Relaxed crystal structures

Fe3Ni3Al2Si12 (Imm2), relaxed in r2SCAN:
{"group": "Imm2", "cell": {"a": 8.189, "b": 7.927, "c": 7.862}, "sites": [["Fe", "4c", 0.3442, 0, 0], ["Ni", "4d", 0, 0.3395, -0.0003], ["Fe", "2a", 0, 0, 0.3399], ["Ni", "2a", 0, 0, 0.6649], ["Al", "4c", 0.2494, 0, 0.4969], ["Si", "4d", 0, 0.2517, 0.4898], ["Si", "2b", 0, 0.5, 0.253], ["Si", "2b", 0, 0.5, 0.7442], ["Si", "8e", 0.1674, 0.1588, 0.1666], ["Si", "8e", 0.1703, 0.1621, 0.8383]]}

Fe4BeSi5 (C2/m), relaxed in r2SCAN:
{"group": "C2/m", "cell": {"a": 11.539, "b": 3.867, "c": 4.708, "beta": 105.58}, "sites": [["Be", "2a", 0, 0, 0], ["Fe", "4i", 0.199, 0, 0.8012], ["Fe", "4i", 0.4011, 0, 0.6029], ["Si", "2c", 0, 0, 0.5], ["Si", "4i", 0.2002, 0, 0.3007], ["Si", "4i", 0.3999, 0, 0.0993]]}

LiFe3CoSi5 (Cm), relaxed in r2SCAN:
{"group": "Cm", "cell": {"a": 11.611, "b": 3.88, "c": 4.754, "beta": 105.61}, "sites": [["Li", "2a", 0, 0, 0], ["Fe", "2a", 0.201, 0, 0.8123], ["Fe", "2a", 0.8025, 0, 0.2096], ["Co", "2a", 0.4001, 0, 0.6088], ["Fe", "2a", 0.6012, 0, 0.412], ["Si", "2a", 0.0021, 0, 0.4969], ["Si", "2a", 0.2007, 0, 0.3091], ["Si", "2a", 0.7973, 0, 0.7056], ["Si", "2a", 0.4011, 0, 0.1108], ["Si", "2a", 0.6028, 0, 0.9119]]}

Fe17Al12Si11 (P4/mmm), relaxed in r2SCAN:
{"group": "P4/mmm", "cell": {"a": 2.814, "c": 56.272}, "sites": [["Si", "1a", 0, 0, 0], ["Fe", "2h", 0.5, 0.5, 0.0237], ["Al", "2g", 0, 0, 0.0473], ["Al", "2h", 0.5, 0.5, 0.0796], ["Fe", "2g", 0, 0, 0.1032], ["Si", "2h", 0.5, 0.5, 0.1269], ["Fe", "2g", 0, 0, 0.1506], ["Al", "2h", 0.5, 0.5, 0.1742], ["Al", "2g", 0, 0, 0.2065], ["Fe", "2h", 0.5, 0.5, 0.2302], ["Si", "2g", 0, 0, 0.2538], ["Fe", "2h", 0.5, 0.5, 0.2775], ["Al", "2g", 0, 0, 0.3011], ["Al", "2h", 0.5, 0.5, 0.3335], ["Fe", "2g", 0, 0, 0.3573], ["Si", "2h", 0.5, 0.5, 0.3807], ["Fe", "2g", 0, 0, 0.4047], ["Si", "2h", 0.5, 0.5, 0.4284], ["Fe", "2g", 0, 0, 0.4523], ["Si", "2h", 0.5, 0.5, 0.4761], ["Fe", "1b", 0, 0, 0.5]]}
